Relaxed surfaces of LaTcSi (P4/nmm)

Miller indices refer to the conventional cell with roughly a = 4.4 Å, c = 6.7 Å. A slab's termination, or an adsorbate's site, needn't be the most stable one. Unless it was free, the lattice is the bulk crystal's, which may come from another functional.

A (001) slab (4 La, 4 Si and 4 Tc atoms), relaxed in r2SCAN:
12
Lattice="4.4214 0 0 0 4.4214 0 0 0 26.5437" pbc="T T F"
La 3.316 3.316 7.86
Si 1.105 1.105 8.811
Tc 3.316 1.105 9.905
Tc 1.105 3.316 9.905
Si 3.316 3.316 11.012
La 1.105 1.105 11.999
La 3.316 3.316 14.544
Si 1.105 1.105 15.532
Tc 3.316 1.105 16.639
Tc 1.105 3.316 16.639
Si 3.316 3.316 17.733
La 1.105 1.105 18.684
